Relaxed point defects in LiSbO2 (C2/c)

Each is one defect in a periodic cell, named by the atoms that it adds and removes. Nearby atoms may have rearranged, and its site needn't be the most stable one. Unless it was free, the lattice is the bulk crystal's, which may come from another functional.

O in place of one Li atom (Li15O33Sb16, charge +2, atomic moments summing to 0.7 μB), loosely relaxed in r2SCAN+rVV10:
64
Lattice="1.6106 0 -10.3184 -10.6327 0 0.1269 -4.511 8.9187 -5.0958" pbc="T T T"
O -4.355 8.675 -15.208
O -9.634 8.756 -15.139
Li -5.979 8.43 -14.051
Li -11.161 8.644 -13.929
O -1.795 4.903 -12.871
O -7.111 4.767 -12.77
O -7.483 8.601 -12.839
O -12.764 8.77 -12.721
Sb -0.793 3.582 -11.753
Sb -6 3.632 -11.586
Li -3.369 5.055 -11.63
Li -8.737 4.841 -11.507
Sb -8.945 7.998 -11.398
Sb -3.578 8.022 -11.382
O -10.381 4.829 -10.511
O -5.009 4.904 -10.426
O -2.592 0.36 -10.317
O -2.207 4.237 -10.271
O -8.05 0.647 -10.185
O -7.448 4.094 -10.203
O -10.377 8.627 -9.955
O -5.028 8.595 -10.02
Li -3.767 4.028 -9.057
Sb -6.559 5.36 -9.016
Sb -3.997 0.986 -8.862
Sb -11.588 5.168 -8.934
Sb -9.447 0.836 -8.771
O -9.579 2.807 -8.814
Li -6.699 8.459 -8.843
Li -11.959 8.526 -8.744
O -10.593 3.484 -7.974
O -5.395 4.246 -7.863
O -8.299 8.609 -7.665
O -2.427 4.452 -7.638
O -0.134 0.384 -7.489
O -7.868 4.928 -7.508
O -13.583 8.771 -7.523
O -5.448 0.371 -7.43
Li -9.538 4.727 -6.464
Li -4.179 4.915 -6.466
Sb -6.852 3.597 -6.449
Li -1.798 0.367 -6.32
Sb -1.731 3.236 -6.277
Sb -4.382 8.128 -6.292
Li -7.024 0.552 -6.217
Sb -9.775 8.049 -6.241
O -11.149 4.555 -5.345
O -5.815 4.801 -5.266
O -3.353 0.303 -5.157
O -8.669 0.344 -5.031
O -8.303 4.095 -5.005
O -3.06 4.074 -5.028
Li -4.644 4.027 -3.853
Sb -12.58 5.4 -3.853
Sb -7.31 5.4 -3.886
Li -9.939 3.968 -3.846
Sb -10.153 1.005 -3.659
Sb -4.795 0.953 -3.731
O -11.552 4.163 -2.713
O -6.207 4.257 -2.681
O -0.97 0.327 -2.381
O -6.264 0.405 -2.302
Li -2.634 0.535 -1.217
Li -7.81 0.655 -1.132

O in place of one Li atom (Li15O33Sb16, charge -2, atomic moments summing to 0.7 μB), loosely relaxed in r2SCAN+rVV10:
64
Lattice="1.6106 0 -10.3184 -10.6327 0 0.1269 -4.511 8.9187 -5.0958" pbc="T T T"
O -4.148 8.66 -15.182
O -9.475 8.613 -15.133
Li -5.704 8.574 -14.01
Li -11.134 8.484 -13.944
O -1.968 4.763 -12.876
O -12.799 8.489 -12.88
O -7.323 4.736 -12.79
O -7.372 8.627 -12.809
Sb -0.942 3.55 -11.678
Li -3.584 4.978 -11.678
Sb -6.213 3.557 -11.625
Sb -3.557 7.94 -11.578
Li -8.902 4.803 -11.523
Sb -8.827 7.994 -11.36
O -10.568 4.913 -10.551
O -5.169 4.812 -10.511
O -2.467 0.348 -10.295
O -2.38 4.227 -10.258
O -7.733 0.46 -10.232
O -7.643 4.093 -10.214
O -4.982 8.526 -10.018
O -10.252 8.646 -9.945
Li -3.979 4.143 -9.092
Sb -6.735 5.413 -9.073
Sb -11.853 5.398 -8.996
Sb -3.94 0.927 -8.859
Li -11.86 8.414 -8.8
Li -6.556 8.449 -8.827
Sb -9.173 1.157 -8.735
O -10.968 4.051 -7.87
O -5.555 4.265 -7.919
O -2.774 4.864 -7.69
O -13.45 8.624 -7.579
O -8.153 8.65 -7.648
O -5.377 0.247 -7.458
O -0.06 0.42 -7.451
O -7.985 4.982 -7.515
O -7.815 2.129 -7.312
Sb -1.788 3.528 -6.602
Li -9.656 4.721 -6.585
Sb -6.947 3.658 -6.473
Li -4.358 5.099 -6.516
Li -7.107 0.568 -6.415
Li -1.654 0.474 -6.305
Sb -9.613 8.012 -6.232
Sb -4.31 8.078 -6.178
O -11.296 4.677 -5.284
O -5.979 5.088 -5.293
O -8.579 0.105 -5.103
O -3.256 0.343 -5.138
O -3.208 4.204 -5.136
O -8.435 4.122 -5.048
Li -4.815 4.136 -3.962
Li -10.075 3.908 -3.887
Sb -7.487 5.459 -3.9
Sb -12.713 5.346 -3.838
Sb -10 0.845 -3.699
Sb -4.697 0.975 -3.711
O -6.399 4.236 -2.778
O -11.726 4.031 -2.714
O -0.817 0.326 -2.356
O -6.143 0.349 -2.284
Li -7.769 0.518 -1.121
Li -2.425 0.497 -1.148

O in place of one Sb atom (Li16O33Sb15, charge +1), loosely relaxed in r2SCAN+rVV10:
64
Lattice="1.6106 0 -10.3184 -10.6327 0 0.1269 -4.511 8.9187 -5.0958" pbc="T T T"
O -4.144 8.749 -15.115
Li -5.852 8.364 -14.098
Li -11.18 8.797 -13.973
O -7.31 8.678 -12.909
O -1.989 4.795 -12.765
O -7.287 4.698 -12.67
O -12.242 8.064 -12.602
Sb -3.151 7.824 -11.659
Sb -0.904 3.559 -11.628
Sb -6.243 3.497 -11.47
Li -3.595 4.861 -11.542
Li -8.888 4.956 -11.482
Sb -8.825 8.04 -11.527
O -2.377 0.296 -10.411
O -7.541 0.663 -10.417
O -5.182 4.761 -10.359
O -10.478 4.73 -10.294
O -2.345 4.133 -10.182
O -4.951 8.591 -10.206
O -7.68 4.133 -10.086
O -10.23 8.614 -10.057
Sb -3.844 0.982 -8.997
Li -3.964 3.982 -8.974
O 0.785 0.648 -8.926
Li -9.278 3.884 -8.917
Sb -11.922 5.35 -8.885
Sb -6.633 5.373 -8.933
Li -11.801 8.439 -8.877
Li -6.528 8.399 -8.933
O 0.112 0.144 -7.759
O -5.574 4.144 -7.776
O -10.884 4.107 -7.723
O -13.455 8.561 -7.73
O -8.113 8.598 -7.746
O -2.749 4.738 -7.588
O -5.258 0.496 -7.519
O -8.082 4.746 -7.519
Li -1.671 0.434 -6.365
Sb -7.029 3.516 -6.37
Sb -1.694 3.523 -6.414
Li -4.368 4.873 -6.391
Li -6.883 0.454 -6.35
Li -9.682 4.927 -6.34
Sb -9.564 7.968 -6.311
Sb -4.085 8.307 -6.222
O -8.526 0.305 -5.206
O -3.228 0.284 -5.225
O -11.318 4.811 -5.165
O -5.99 4.754 -5.198
O -3.171 4.101 -5.009
O -8.5 4.103 -4.937
O -10.989 8.596 -4.866
Sb -10.006 0.825 -3.855
Sb -4.654 0.915 -3.803
Li -4.779 3.942 -3.818
Li -10.143 4.036 -3.752
Sb -7.448 5.312 -3.764
Sb -12.827 5.44 -3.767
O -6.397 4.086 -2.616
O -11.73 4.268 -2.582
O -6.103 0.278 -2.383
O -0.785 0.315 -2.383
Li -2.447 0.558 -1.282
Li -7.6 0.507 -1.2

O in place of one Sb atom (Li16O33Sb15, charge -1), loosely relaxed in r2SCAN+rVV10:
64
Lattice="1.6106 0 -10.3184 -10.6327 0 0.1269 -4.511 8.9187 -5.0958" pbc="T T T"
Li -10.982 8.441 -14.058
Li -5.563 8.794 -14.144
O -12.657 8.574 -13.076
O -7.44 8.631 -12.956
O -1.856 4.826 -12.71
O -7.196 4.757 -12.623
Sb -3.685 8.119 -11.708
Sb -0.857 3.526 -11.57
Sb -6.119 3.533 -11.497
Li -3.49 5.028 -11.531
Sb -8.867 7.987 -11.531
Li -8.798 4.878 -11.446
O -2.526 0.537 -10.431
O -7.872 0.23 -10.254
O -10.397 4.702 -10.259
O -5.109 4.796 -10.331
O -7.589 4.104 -10.05
O -2.29 4.201 -10.141
O -4.989 8.503 -10.05
O -10.312 8.605 -10.077
O -8.397 0.714 -8.967
Sb -3.933 1.028 -8.95
Li -9.195 3.845 -8.863
Li -3.888 4.041 -8.947
Sb -6.578 5.382 -8.899
Li -11.948 8.445 -8.909
Li -6.599 8.459 -8.929
Sb -11.829 5.376 -8.83
O -8.202 8.642 -7.768
O -10.801 4.101 -7.692
O -5.496 4.16 -7.748
O -13.481 8.675 -7.65
O -5.406 0.347 -7.537
O -0.203 0.523 -7.501
O -8.005 4.699 -7.479
O -2.658 4.753 -7.547
Li -7.032 0.474 -6.398
Li -1.728 0.459 -6.4
Sb -1.617 3.495 -6.398
Li -4.268 4.928 -6.368
Sb -6.93 3.511 -6.289
Li -9.587 4.892 -6.293
Sb -4.624 7.883 -6.297
Sb -9.588 8.068 -6.28
O -8.622 0.269 -5.27
O -3.313 0.289 -5.255
O -5.883 4.786 -5.169
O -6.167 8.129 -5.227
O -11.19 4.736 -5.124
O -3.073 4.161 -4.959
O -8.369 4.166 -4.884
O -11.102 8.724 -4.905
Sb -4.763 0.939 -3.83
Li -4.688 4.038 -3.775
Sb -10.056 0.887 -3.735
Li -9.979 3.953 -3.716
Sb -12.633 5.394 -3.703
Sb -7.339 5.457 -3.746
O -6.288 4.187 -2.59
O -11.62 4.139 -2.537
O -6.175 0.291 -2.401
O -0.886 0.343 -2.433
Li -7.77 0.463 -1.258
Li -2.498 0.471 -1.284

O in place of one Sb atom (Li16O33Sb15, charge -3), loosely relaxed in r2SCAN+rVV10:
64
Lattice="1.6106 0 -10.3184 -10.6327 0 0.1269 -4.511 8.9187 -5.0958" pbc="T T T"
O -7.262 8.886 -13.003
O -12.404 8.289 -12.93
O -1.86 5.034 -12.61
O -7.275 4.469 -12.504
Sb -3.411 8.067 -12.078
Sb -1.073 3.432 -11.651
Sb -8.719 8.085 -11.656
Sb -6.079 3.36 -11.354
Li -3.585 5.133 -11.431
Li -8.877 4.382 -11.335
O -7.544 0.735 -10.608
O -2.49 0.526 -10.542
O -13.041 8.902 -10.391
O 0.34 0.081 -10.204
O 0.159 1.577 -10.216
O -10.477 4.338 -10.237
O -5.21 4.773 -10.245
O -10.188 8.484 -10.159
O -2.393 4.182 -10.092
O -5.031 8.345 -10.083
O -7.582 3.768 -9.919
Sb -3.906 1.07 -9.087
Li -6.721 0.013 -9.049
Li -9.545 2.857 -8.976
Li -11.873 8.217 -8.992
Li -0.931 0.553 -8.932
Li -3.947 4.166 -8.851
Sb -6.769 5.24 -8.855
Li -6.513 8.398 -8.906
Sb -11.758 5.206 -8.818
O -13.458 8.412 -7.793
O -8.126 8.578 -7.793
O -5.277 0.5 -7.574
O -10.904 3.871 -7.627
O -5.502 4.276 -7.63
O -2.666 4.832 -7.489
O 0.095 0.753 -7.37
O -8.046 4.556 -7.348
Li -6.954 0.228 -6.443
Li -1.494 0.416 -6.351
Sb -1.762 3.519 -6.283
Li -9.632 4.601 -6.267
Li -4.312 5.205 -6.279
Sb -9.521 7.99 -6.293
Sb -6.863 3.505 -6.164
Sb -4.219 8.325 -6.201
O -3.217 0.305 -5.268
O -11.192 4.662 -5.072
O -5.983 4.92 -5.067
O -3.143 4.398 -4.877
O -11.016 8.62 -4.921
O -8.391 3.986 -4.772
Sb -9.987 0.658 -3.933
Sb -4.708 0.837 -3.875
Li -10.078 3.721 -3.662
Li -4.71 4.305 -3.688
Sb -7.504 5.334 -3.601
Sb -12.59 5.49 -3.558
O -6.136 0.105 -2.483
O -0.793 0.345 -2.485
O -11.728 3.996 -2.524
O -6.296 4.206 -2.5
Li -7.695 0.343 -1.388
Li -2.401 0.623 -1.345

O in place of one Sb atom (Li16O33Sb15, charge -5), loosely relaxed in r2SCAN+rVV10:
64
Lattice="1.6106 0 -10.3184 -10.6327 0 0.1269 -4.511 8.9187 -5.0958" pbc="T T T"
Li -5.687 8.658 -14.271
O -7.472 8.675 -13.196
O -12.583 7.977 -12.903
O -1.799 4.734 -12.628
O -7.183 4.669 -12.515
Sb -3.513 7.797 -11.894
Sb -8.919 8.033 -11.731
Sb -0.739 3.47 -11.516
Li -3.438 4.947 -11.463
Sb -6.068 3.533 -11.377
Li -8.704 4.832 -11.329
O -8.256 0.621 -10.526
O -4.985 4.771 -10.252
O -10.318 4.703 -10.247
O -5.104 8.444 -10.209
O -10.315 8.536 -10.222
O -2.167 4.125 -10.041
O -7.496 4.203 -9.902
Sb -4.093 1.036 -9.139
Li -6.626 8.409 -9.072
Li -11.982 8.456 -9.037
Li -3.78 4.022 -8.867
Sb -11.681 5.334 -8.783
Li -8.552 0.695 -8.694
Sb -6.43 5.39 -8.714
Li -8.825 3.558 -8.488
O -8.284 8.586 -7.974
O -13.501 8.545 -7.831
O -0.062 0.206 -7.742
O -5.333 4.105 -7.684
O -5.377 0.505 -7.608
O -10.647 4.102 -7.619
O -7.976 2.162 -7.532
O -2.518 4.755 -7.474
O -7.776 4.829 -7.265
Li -7.206 0.417 -6.761
Li -1.589 0.282 -6.593
Sb -9.747 8.123 -6.469
Sb -6.864 3.231 -6.324
Sb -1.488 3.531 -6.287
Sb -4.622 8.03 -6.253
Li -9.405 4.867 -6.2
Li -4.255 4.984 -6.234
O -3.302 0.261 -5.451
O -8.675 0.071 -5.351
O -6.357 8.097 -5.402
O -11.208 8.71 -5.085
O -11.069 4.787 -5.048
O -5.692 4.924 -4.991
O -2.948 4.19 -4.887
O -8.285 4.024 -4.816
Sb -4.787 0.923 -4.039
Sb -10.095 0.719 -3.917
Sb -7.184 5.356 -3.795
Li -4.61 4.027 -3.721
Li -9.887 3.914 -3.633
Sb -12.588 5.467 -3.576
O -0.965 0.256 -2.601
O -6.241 0.388 -2.614
O -11.565 4.11 -2.489
O -6.237 4.092 -2.511
Li -2.588 0.375 -1.492
Li -8.196 0.405 -1.128
O -4.258 0.589 -0.358

O in place of one Sb atom (Li16O33Sb15, charge -2, atomic moments summing to 0.7 μB), loosely relaxed in r2SCAN+rVV10:
64
Lattice="1.6106 0 -10.3184 -10.6327 0 0.1269 -4.511 8.9187 -5.0958" pbc="T T T"
Li -11.212 8.758 -14.079
O -7.288 8.861 -12.97
O -12.458 8.237 -12.757
O -7.267 4.556 -12.552
O -1.899 4.979 -12.646
Sb -3.441 8.333 -11.832
Sb -1.052 3.421 -11.68
Sb -8.724 8.022 -11.63
Li -3.571 4.992 -11.458
Sb -6.119 3.381 -11.421
Li -8.886 4.505 -11.385
O -2.478 0.503 -10.495
O -7.537 0.607 -10.485
O -10.474 4.36 -10.278
O -5.207 4.748 -10.29
O 0.331 0.055 -10.198
O 0.192 1.551 -10.224
O -2.391 4.129 -10.127
O -10.164 8.475 -10.119
O -4.857 8.452 -10.145
O -7.613 3.816 -9.984
Sb -3.93 1.049 -9.056
Li -9.52 2.941 -9.053
Li -0.992 0.52 -8.987
Li -3.954 4.102 -8.891
Sb -11.784 5.203 -8.864
Sb -6.764 5.231 -8.88
Li -11.835 8.292 -8.936
Li -6.486 8.327 -8.934
O -8.097 8.557 -7.763
O -10.904 3.896 -7.67
O -5.524 4.214 -7.682
O -13.427 8.449 -7.743
O -5.306 0.429 -7.552
O -2.688 4.808 -7.531
O 0.004 0.842 -7.399
O -8.059 4.553 -7.396
Li -6.877 0.293 -6.365
Li -1.584 0.511 -6.356
Sb -1.753 3.523 -6.331
Li -9.647 4.654 -6.306
Li -4.332 5.131 -6.322
Sb -9.502 7.97 -6.267
Sb -6.896 3.474 -6.213
Sb -4.221 8.251 -6.139
O -3.178 0.225 -5.242
O -8.474 0.284 -5.197
O -11.222 4.696 -5.111
O -5.983 4.877 -5.12
O -3.157 4.331 -4.916
O -11.004 8.577 -4.889
O -8.407 4.019 -4.81
Sb -4.665 0.824 -3.84
Sb -9.961 0.782 -3.745
Li -10.081 3.828 -3.697
Li -4.725 4.214 -3.735
Sb -7.479 5.357 -3.659
Sb -12.641 5.464 -3.613
O -11.726 4.029 -2.564
O -0.786 0.256 -2.484
O -6.312 4.189 -2.547
O -6.1 0.13 -2.441
Li -7.676 0.333 -1.297
Li -2.405 0.614 -1.341

O in place of one Sb atom (Li16O33Sb15, charge -4, atomic moments summing to 0.7 μB), loosely relaxed in r2SCAN+rVV10:
64
Lattice="1.6106 0 -10.3184 -10.6327 0 0.1269 -4.511 8.9187 -5.0958" pbc="T T T"
Li -5.645 8.663 -14.263
O -7.429 8.68 -13.171
O -12.536 7.981 -12.826
O -7.144 4.626 -12.592
O -1.806 4.73 -12.636
Sb -3.48 7.819 -11.831
Sb -8.898 8.051 -11.72
Sb -0.747 3.443 -11.536
Li -3.419 4.936 -11.476
Sb -6.063 3.478 -11.384
Li -8.724 4.826 -11.38
O -8.26 0.585 -10.471
O -4.994 4.753 -10.286
O -10.299 4.612 -10.215
O -5.077 8.479 -10.196
O -10.306 8.55 -10.213
O -2.178 4.091 -10.065
O -7.497 4.21 -9.968
Sb -4.042 1.045 -9.12
Li -6.611 8.449 -9.066
Li -11.966 8.452 -9.001
Li -3.792 3.992 -8.891
Sb -11.7 5.299 -8.804
Sb -6.444 5.456 -8.837
Li -8.643 0.639 -8.644
Li -8.903 3.611 -8.573
O -8.267 8.594 -7.956
O -13.491 8.525 -7.781
O 0.015 0.223 -7.742
O -5.41 4.159 -7.715
O -5.326 0.556 -7.573
O -10.676 4.094 -7.6
O -7.938 2.224 -7.476
O -2.553 4.722 -7.497
O -7.845 4.956 -7.36
Li -7.157 0.442 -6.723
Li -1.546 0.31 -6.593
Sb -6.918 3.468 -6.389
Sb -9.733 8.129 -6.442
Sb -1.514 3.529 -6.276
Li -4.216 5.002 -6.288
Li -9.493 4.95 -6.239
Sb -4.6 8.002 -6.236
O -3.288 0.265 -5.425
O -6.34 8.015 -5.382
O -8.651 0.111 -5.298
O -5.804 4.718 -5.096
O -11.093 4.797 -5.045
O -11.177 8.719 -5.05
O -8.308 4.018 -4.892
O -2.98 4.236 -4.894
Sb -4.774 0.917 -4.017
Sb -10.073 0.723 -3.862
Li -9.954 3.858 -3.671
Li -4.597 3.97 -3.744
Sb -7.253 5.308 -3.743
Sb -12.599 5.491 -3.562
O -0.949 0.232 -2.57
O -6.22 0.396 -2.589
O -11.564 4.122 -2.488
O -6.232 4.062 -2.539
Li -2.564 0.334 -1.46
Li -8.193 0.369 -1.058
O -4.218 0.577 -0.333

Li in place of one O atom (Li17O31Sb16, charge +1), loosely relaxed in r2SCAN+rVV10:
64
Lattice="1.6106 0 -10.3184 -10.6327 0 0.1269 -4.511 8.9187 -5.0958" pbc="T T T"
O -4.282 8.717 -15.189
Li -5.867 8.483 -14.069
Li -11.164 8.485 -14.048
O -12.777 8.64 -12.86
O -7.432 8.686 -12.931
O -1.825 4.741 -12.765
O -7.153 4.729 -12.67
Sb -0.774 3.443 -11.689
Li -3.415 4.897 -11.579
Sb -6.069 3.522 -11.506
Li -8.734 4.881 -11.539
Sb -8.826 7.978 -11.514
Sb -3.527 8.101 -11.467
O -2.592 0.286 -10.412
O -7.902 0.397 -10.356
O -10.316 4.666 -10.392
O -5.018 4.797 -10.349
O -2.19 4.087 -10.192
O -7.525 4.169 -10.083
O -10.262 8.605 -10.08
Sb -11.703 5.381 -9.065
Sb -4.018 0.964 -9.003
Li -3.838 3.931 -9.006
Li -9.115 3.988 -8.924
Sb -6.493 5.392 -8.928
Li -11.89 8.537 -8.911
Sb -9.307 1.022 -8.832
Li -6.763 8.38 -8.804
Li -3.338 6.624 -8.307
O -10.788 4.217 -7.773
O -5.45 4.163 -7.767
O -2.677 4.992 -7.668
O -13.645 8.393 -7.746
O -8.305 8.591 -7.738
O -5.406 0.299 -7.555
O -0.112 0.42 -7.489
O -7.958 4.803 -7.517
Li -1.797 0.651 -6.516
Sb -1.681 3.658 -6.516
Li -6.963 0.48 -6.382
Sb -6.955 3.524 -6.352
Li -4.365 4.944 -6.325
Li -9.59 4.961 -6.338
Sb -9.785 7.986 -6.347
Sb -4.502 8.023 -6.248
O -3.226 0.252 -5.217
O -8.498 0.398 -5.163
O -11.207 4.781 -5.192
O -5.914 4.772 -5.197
O -3.087 4.257 -5.057
O -8.392 4.17 -4.942
O -11.215 8.654 -4.932
Sb -10.186 0.816 -3.82
Sb -4.754 0.945 -3.821
Li -9.968 3.887 -3.771
Li -4.679 4.025 -3.826
Sb -7.354 5.409 -3.765
Sb -12.617 5.417 -3.733
O -11.59 4.101 -2.641
O -6.265 4.179 -2.622
O -1.017 0.189 -2.419
O -6.262 0.36 -2.419
Li -7.91 0.488 -1.242
Li -2.617 0.468 -1.232

Li in place of one O atom (Li17O31Sb16, charge +3), loosely relaxed in r2SCAN+rVV10:
64
Lattice="1.6106 0 -10.3184 -10.6327 0 0.1269 -4.511 8.9187 -5.0958" pbc="T T T"
O -4.007 8.813 -15.189
O -9.403 8.629 -14.984
Li -5.571 8.386 -14.006
Li -10.96 8.41 -13.837
O -1.893 4.772 -12.878
O -7.129 5.151 -12.78
O -7.482 8.441 -12.651
O -12.778 8.724 -12.653
Li -6.406 6.905 -12.134
O -4.952 8.204 -12.15
Sb -0.808 3.583 -11.71
Sb -6.209 3.723 -11.72
Li -3.476 4.773 -11.71
Li -8.891 5.078 -11.589
Sb -3.256 7.735 -11.433
Sb -8.993 8.021 -11.175
O -5.123 4.926 -10.571
O -10.464 4.853 -10.423
O -2.301 4.117 -10.293
O -7.635 0.48 -10.154
O -7.641 4.305 -10.245
O -2.356 0.277 -10.081
O -10.353 8.841 -9.792
Li -3.901 3.938 -9.126
Li -9.243 4.204 -9.04
Sb -11.925 5.366 -8.978
Sb -6.541 5.436 -9.038
Sb -9.007 1.108 -8.891
Sb -3.846 0.898 -8.697
Li -6.681 8.383 -8.612
Li -11.662 8.371 -8.446
O -5.562 4.054 -8.016
O -10.824 4.143 -7.855
O -2.717 4.675 -7.705
O -8.01 4.861 -7.638
O -8.086 8.692 -7.458
O -13.25 8.797 -7.402
O -5.411 0.349 -7.312
Sb -7.019 3.512 -6.573
Li -4.283 4.745 -6.564
Sb -1.6 3.51 -6.529
Li -9.64 4.983 -6.463
Li -1.803 0.473 -6.309
Sb -4.12 8.037 -6.254
Li -6.928 0.667 -6.189
Sb -9.534 8.013 -6.065
O -5.866 4.67 -5.441
O -11.238 4.828 -5.292
O -3.07 4.093 -5.12
O -8.405 4.168 -5.056
O -3.229 0.225 -4.975
O -9.238 0.397 -5.004
Sb -7.234 5.425 -4.09
Li -4.666 3.94 -3.967
Li -9.995 4.305 -3.871
Sb -12.706 5.399 -3.874
Sb -4.628 1.035 -3.513
Sb -9.77 1.227 -3.315
O -6.324 4.194 -2.829
O -11.596 4.24 -2.687
O -0.641 0.201 -2.56
O -6.017 0.424 -2.085
Li -2.479 0.616 -0.993
Li -7.553 0.655 -0.918

Li in place of one O atom (Li17O31Sb16, charge -1), loosely relaxed in r2SCAN+rVV10:
64
Lattice="1.6106 0 -10.3184 -10.6327 0 0.1269 -4.511 8.9187 -5.0958" pbc="T T T"
Li -11.088 8.388 -14.171
Li -5.756 8.387 -14.077
O -12.566 8.215 -13.07
O -7.385 8.599 -12.941
O -1.866 4.701 -12.734
O -7.198 4.757 -12.718
Sb -6.064 3.571 -11.56
Li -3.444 5.188 -11.57
Sb -0.963 3.404 -11.545
Li -8.828 4.755 -11.522
Sb -8.799 7.929 -11.5
Sb -4.029 7.942 -10.942
O -2.491 0.269 -10.41
O -10.437 4.619 -10.357
O -5.119 4.865 -10.377
O -7.588 4.105 -10.144
O -2.33 4.123 -10.149
O -10.28 8.446 -10.07
Sb -3.966 0.872 -8.997
Li -3.933 4.056 -8.992
Sb -6.619 5.405 -8.982
Li -9.203 3.789 -8.945
Sb -11.851 5.351 -8.913
Li -11.857 8.196 -8.895
Li -6.602 8.508 -8.867
Sb -9.196 0.614 -8.754
O -10.852 4.066 -7.763
O -5.506 4.214 -7.815
O -8.212 8.471 -7.754
O -13.436 8.738 -7.816
O -8.036 4.693 -7.579
O -2.686 4.817 -7.605
O -0.093 0.055 -7.502
O -5.365 0.245 -7.54
Sb -4.34 8.195 -6.62
Li -7.09 0.005 -6.5
Li -1.732 0.527 -6.539
Sb -1.685 3.535 -6.459
Sb -6.919 3.522 -6.399
Li -9.619 4.856 -6.408
Li -4.313 5.084 -6.426
Sb -9.579 7.839 -6.284
O -8.607 0.327 -5.377
O -3.27 0.265 -5.231
O -11.226 4.726 -5.186
O -5.915 4.817 -5.246
O -8.402 4.215 -5.001
O -3.123 4.211 -5.026
O -11.075 8.482 -4.895
O -5.779 8.49 -4.948
Sb -4.819 0.801 -3.774
Sb -8.755 1.563 -3.809
Li -4.724 4.045 -3.832
Li -9.974 4.085 -3.84
Sb -7.353 5.458 -3.841
Sb -12.656 5.318 -3.668
Li -0.739 2.026 -3.268
O -11.666 3.87 -2.645
O -6.267 4.32 -2.632
O -6.178 0.043 -2.37
O -1.059 0.491 -2.411
Li -7.744 0.349 -1.221
Li -2.492 0.365 -1.178
O -9.397 0.383 -0.152

Li in place of one O atom (Li17O31Sb16, charge +2, atomic moments summing to 0.5 μB), loosely relaxed in r2SCAN+rVV10:
64
Lattice="1.6106 0 -10.3184 -10.6327 0 0.1269 -4.511 8.9187 -5.0958" pbc="T T T"
O -9.454 8.687 -15.013
O -4.07 8.831 -15.032
Li -10.977 8.451 -13.865
Li -5.626 8.463 -13.924
O -1.865 4.748 -12.87
O -7.102 5.152 -12.763
O -7.41 8.488 -12.672
O -12.7 8.652 -12.728
Li -6.31 6.933 -12.069
O -4.864 8.289 -12.041
Sb -0.793 3.546 -11.699
Sb -6.197 3.694 -11.718
Li -3.457 4.791 -11.704
Li -8.869 5.061 -11.585
Sb -3.133 7.702 -11.453
Sb -8.93 8.015 -11.196
O -5.122 4.932 -10.568
O -10.451 4.841 -10.422
O -2.285 4.12 -10.281
O -7.691 0.521 -10.182
O -7.628 4.302 -10.232
O -2.416 0.25 -10.132
O -10.301 8.782 -9.826
Li -3.895 3.969 -9.126
Li -9.227 4.201 -9.031
Sb -11.914 5.394 -8.981
Sb -6.532 5.454 -9.042
Sb -9.006 1.108 -8.838
Sb -3.841 0.919 -8.724
Li -6.701 8.421 -8.58
Li -11.867 8.538 -8.636
O -5.542 4.093 -8.001
O -10.817 4.165 -7.852
O -2.704 4.704 -7.697
O -7.994 4.861 -7.627
O -13.458 8.722 -7.482
O -8.185 8.662 -7.488
O -5.367 0.341 -7.322
Sb -6.991 3.524 -6.553
Sb -1.602 3.504 -6.543
Li -4.267 4.805 -6.549
Li -9.631 4.986 -6.445
Li -1.74 0.507 -6.222
Li -6.944 0.622 -6.151
Sb -4.192 8.047 -6.228
Sb -9.643 8.012 -6.11
O -5.853 4.701 -5.426
O -11.217 4.782 -5.276
O -3.053 4.101 -5.117
O -8.689 0.248 -5.012
O -3.218 0.244 -4.98
O -8.38 4.198 -5.05
Sb -7.223 5.459 -4.064
Li -4.653 3.956 -3.962
Sb -12.671 5.393 -3.859
Li -9.966 4.192 -3.847
Sb -10.036 1.049 -3.584
Sb -4.675 1.027 -3.537
O -6.305 4.212 -2.822
O -11.578 4.218 -2.671
O -0.843 0.211 -2.3
O -6.12 0.425 -2.15
Li -2.456 0.52 -1.019
Li -7.69 0.654 -1.029

Li in place of one Sb atom (Li17O32Sb15, charge -2), loosely relaxed in r2SCAN+rVV10:
64
Lattice="1.6106 0 -10.3184 -10.6327 0 0.1269 -4.511 8.9187 -5.0958" pbc="T T T"
O -9.463 8.692 -15.175
Li -5.611 8.598 -14.127
Li -11.22 8.601 -13.997
O -7.372 8.672 -12.943
O -1.9 4.786 -12.744
O -12.497 8.246 -12.692
O -7.222 4.775 -12.648
Sb -0.86 3.522 -11.604
Sb -3.402 7.983 -11.615
Sb -6.17 3.52 -11.518
Li -8.828 4.928 -11.486
Li -3.515 5.02 -11.536
Sb -8.834 8.056 -11.525
O -2.478 0.457 -10.428
O -5.128 4.757 -10.35
O -7.839 0.249 -10.321
O -10.429 4.746 -10.303
O -2.299 4.184 -10.159
O -7.624 4.148 -10.071
O -4.975 8.643 -10.064
O -10.267 8.621 -10.041
Sb -3.899 1.029 -8.959
Li -3.904 4.021 -8.964
Li -9.221 0.119 -8.904
Li -9.225 3.982 -8.901
Sb -11.872 5.412 -8.872
Sb -6.57 5.407 -8.929
Li -11.927 8.539 -8.888
Li -6.518 8.531 -8.918
O -5.512 4.179 -7.769
O -8.18 8.611 -7.76
O -10.823 4.15 -7.728
O -13.468 8.647 -7.739
O 0.029 0.254 -7.613
O -2.684 4.766 -7.581
O -5.331 0.47 -7.5
O -8.02 4.759 -7.503
Li -1.514 0.389 -6.454
Li -7.015 0.395 -6.373
Sb -1.647 3.521 -6.413
Li -4.299 5.024 -6.391
Sb -6.959 3.532 -6.329
Li -9.621 4.935 -6.315
Sb -4.411 7.984 -6.321
Sb -9.624 8.062 -6.283
O -3.264 0.333 -5.245
O -8.581 0.393 -5.2
O -11.223 4.767 -5.153
O -5.911 4.784 -5.185
O -5.942 8.253 -5.112
O -3.098 4.182 -4.997
O -8.406 4.193 -4.918
Sb -4.707 0.945 -3.805
Li -4.71 4.022 -3.806
Sb -7.358 5.449 -3.763
Sb -10.026 0.954 -3.746
Li -10.028 3.967 -3.743
Sb -12.691 5.444 -3.713
O -11.649 4.178 -2.564
O -6.325 4.173 -2.613
O -6.159 0.351 -2.37
O -0.842 0.398 -2.42
Li -7.91 0.398 -1.156
Li -2.412 0.391 -1.24
